Relaxed crystal structures

CaPbHgO4 (P2/m), relaxed in r2SCAN:
{"group": "P2/m", "cell": {"a": 5.778, "b": 3.385, "c": 10.015, "beta": 90.54}, "sites": [["Ca", "2m", 0.0645, 0, 0.6816], ["Pb", "1b", 0, 0.5, 0], ["Pb", "1h", 0.5, 0.5, 0.5], ["Hg", "2m", 0.437, 0, 0.1775], ["O", "2m", 0.229, 0, 0.9465], ["O", "2m", 0.2552, 0, 0.4618], ["O", "2n", 0.143, 0.5, 0.1981], ["O", "2n", 0.3521, 0.5, 0.6962]]}

CaPbO3 (Pna21), no spin, relaxed in r2SCAN:
{"group": "Pna2_1", "cell": {"a": 5.881, "b": 5.703, "c": 8.184}, "sites": [["Ca", "4a", 0.0521, 0.9894, 0.265], ["Pb", "4a", 0.5085, 0.0002, 0.0036], ["O", "4a", 0.4379, 0.1213, 0.2487], ["O", "4a", 0.3361, 0.6702, 0.0496], ["O", "4a", 0.2828, 0.7014, 0.4245]]}

Ca2PdTiO6 (P21/c), relaxed in r2SCAN:
{"group": "P2_1/c", "cell": {"a": 7.666, "b": 5.352, "c": 5.491, "beta": 90.95}, "sites": [["Ca", "4e", 0.2463, 0.9876, 0.0552], ["Ti", "2c", 0, 0, 0.5], ["Pd", "2d", 0.5, 0, 0.5], ["O", "4e", 0.2467, 0.0868, 0.4784], ["O", "4e", 0.0389, 0.7082, 0.2912], ["O", "4e", 0.4421, 0.6951, 0.3001]]}

Ca2PdTiO6 (P21/m), relaxed in r2SCAN:
{"group": "P2_1/m", "cell": {"a": 5.502, "b": 7.61, "c": 5.374, "beta": 89.9}, "sites": [["Ca", "2e", 0.052, 0.25, 0.977], ["Ca", "2e", 0.5507, 0.25, 0.5051], ["Ti", "2b", 0.5, 0, 0], ["Pd", "2c", 0, 0, 0.5], ["O", "2e", 0.4796, 0.25, 0.0768], ["O", "2e", 0.9634, 0.25, 0.3909], ["O", "4f", 0.2964, 0.0462, 0.7065], ["O", "4f", 0.7886, 0.0458, 0.7971]]}

Ca2PdTiO6 (P21/m), relaxed in r2SCAN:
{"group": "P2_1/m", "cell": {"a": 7.701, "b": 7.628, "c": 7.678, "beta": 91.41}, "sites": [["Ca", "2e", 0.7782, 0.25, 0.2198], ["Ca", "2e", 0.2621, 0.25, 0.7155], ["Ca", "2e", 0.2814, 0.25, 0.2291], ["Ca", "2e", 0.7846, 0.25, 0.7327], ["Ti", "2a", 0, 0, 0], ["Ti", "2c", 0, 0, 0.5], ["Pd", "2b", 0.5, 0, 0], ["Pd", "2d", 0.5, 0, 0.5], ["O", "2e", 0.0298, 0.25, 0.0444], ["O", "2e", 0.9545, 0.25, 0.4735], ["O", "2e", 0.5303, 0.25, 0.5771], ["O", "2e", 0.4252, 0.25, 0.9655], ["O", "4f", 0.752, 0.046, 0.9552], ["O", "4f", 0.2457, 0.0436, 0.4552], ["O", "4f", 0.0397, 0.0373, 0.7509], ["O", "4f", 0.5535, 0.0578, 0.252]]}

Tl2CaO4 (Cmc21), no spin, relaxed in r2SCAN:
{"group": "Cmc2_1", "cell": {"a": 3.333, "b": 11.074, "c": 10.519}, "sites": [["Ca", "4a", 0, 0.3907, 0.245], ["Tl", "4a", 0, 0.1302, 0.0737], ["Tl", "4a", 0, 0.1386, 0.4296], ["O", "4a", 0, 0.4911, 0.0161], ["O", "4a", 0, 0.0381, 0.2562], ["O", "4a", 0, 0.2245, 0.6178], ["O", "4a", 0, 0.215, 0.8842]]}

Ca2PdTiO6 (C2/m), relaxed in r2SCAN:
{"group": "C2/m", "cell": {"a": 9.926, "b": 3.034, "c": 7.361, "beta": 90.35}, "sites": [["Ca", "4i", 0.2565, 0, 0.2518], ["Pd", "2a", 0, 0, 0], ["Ti", "2c", 0, 0, 0.5], ["O", "4i", 0.9309, 0, 0.2543], ["O", "4i", 0.6307, 0, 0.0467], ["O", "4i", 0.6261, 0, 0.4467]]}

CaTiO3 (Cmcm), no spin, relaxed in r2SCAN:
{"group": "Cmcm", "cell": {"a": 2.991, "b": 10.016, "c": 7.313}, "sites": [["Ca", "4c", 0, 0.2596, 0.25], ["Ti", "4a", 0, 0, 0], ["O", "4c", 0, 0.9345, 0.25], ["O", "8f", 0, 0.6258, 0.0537]]}

Ca2PdTiO6 (R3), relaxed in r2SCAN:
{"group": "R3", "cell": {"a": 5.33, "c": 15.063}, "sites": [["Ca", "3a", 0, 0, 0.358], ["Ca", "3a", 0, 0, 0.6294], ["Ti", "3a", 0, 0, 0.1517], ["Pd", "3a", 0, 0, 0.8335], ["O", "9b", 0.312, 0.0401, 0.2346], ["O", "9b", 0.6749, 0.9539, 0.7537]]}

CaTiO3 (R-3), no spin, relaxed in r2SCAN:
{"group": "R-3", "cell": {"a": 5.285, "c": 15.008}, "sites": [["Ca", "6c", 0, 0, 0.3631], ["Ti", "6c", 0, 0, 0.1496], ["O", "18f", 0.3234, 0.0554, 0.2415]]}
